Relaxed structures: I-4 ZnGa2Te4(100) on I-42m Cu2CdSiTe4(001)

1 cell of ZnGa2Te4(100) on 2 of Cu2CdSiTe4(001), with [010] along [100]; the film is strained by +3.5% and +2.4% in the plane and −2.7% along its normal. The learned potential PET-MAD placed the film on the substrate, for up to three pairs of terminations. DFT then relaxed up to 6 Å on each side of the interface, with the rest of the substrate held and the rest of the film rigid, and the same atoms of each slab alone.

The strained slab of I-4 ZnGa2Te4(100) alone (16 Ga, 32 Te and 8 Zn atoms), relaxed in r2SCAN+rVV10:
56
Lattice="6.1193 0 0 0 12.2386 0 0 0 38.4" pbc="T T F"
Te 4.57 1.433 7.352
Te 1.654 4.558 7.459
Ga 3.154 2.927 8.828
Zn 5.8 0.482 9.331
Ga 0.417 5.544 9.41
Te 1.599 7.694 10.314
Te 4.589 10.584 10.343
Te 1.614 1.618 10.623
Te 4.605 4.407 10.621
Zn 3.093 6.134 11.933
Ga 0.039 9.143 11.933
Ga 3.113 12.147 11.921
Te 4.705 1.546 13.286
Te 1.502 4.455 13.289
Te 4.582 7.666 13.484
Te 1.673 10.575 13.472
Ga 3.112 3.007 14.837
Ga 0.057 6.05 14.833
Zn 0.059 12.191 14.835
Te 1.646 7.665 16.194
Te 4.561 10.574 16.198
Te 1.522 1.547 16.392
Te 4.732 4.455 16.38
Zn 3.119 6.072 17.744
Ga 0.052 9.126 17.745
Ga 3.117 12.169 17.741
Te 4.705 1.546 19.103
Te 1.502 4.455 19.106
Te 4.582 7.666 19.301
Te 1.673 10.575 19.288
Ga 0.057 6.05 20.649
Ga 3.112 3.007 20.654
Zn 0.059 12.191 20.652
Te 1.646 7.665 22.011
Te 4.561 10.574 22.014
Te 1.522 1.547 22.209
Te 4.732 4.455 22.197
Zn 3.119 6.072 23.56
Ga 0.052 9.126 23.562
Ga 3.117 12.169 23.558
Te 4.705 1.546 24.919
Te 1.502 4.455 24.923
Te 4.582 7.666 25.118
Te 1.673 10.575 25.105
Zn 0.075 0.005 26.46
Ga 3.127 3.024 26.472
Ga 0.063 6.033 26.468
Te 1.568 7.734 27.785
Te 4.675 10.521 27.771
Te 1.551 1.571 28.084
Te 4.713 4.471 28.054
Ga 2.747 11.681 28.999
Zn 3.506 6.589 29.063
Ga 0.011 9.049 29.557
Te 1.528 10.652 30.952
Te 4.686 7.589 31.051
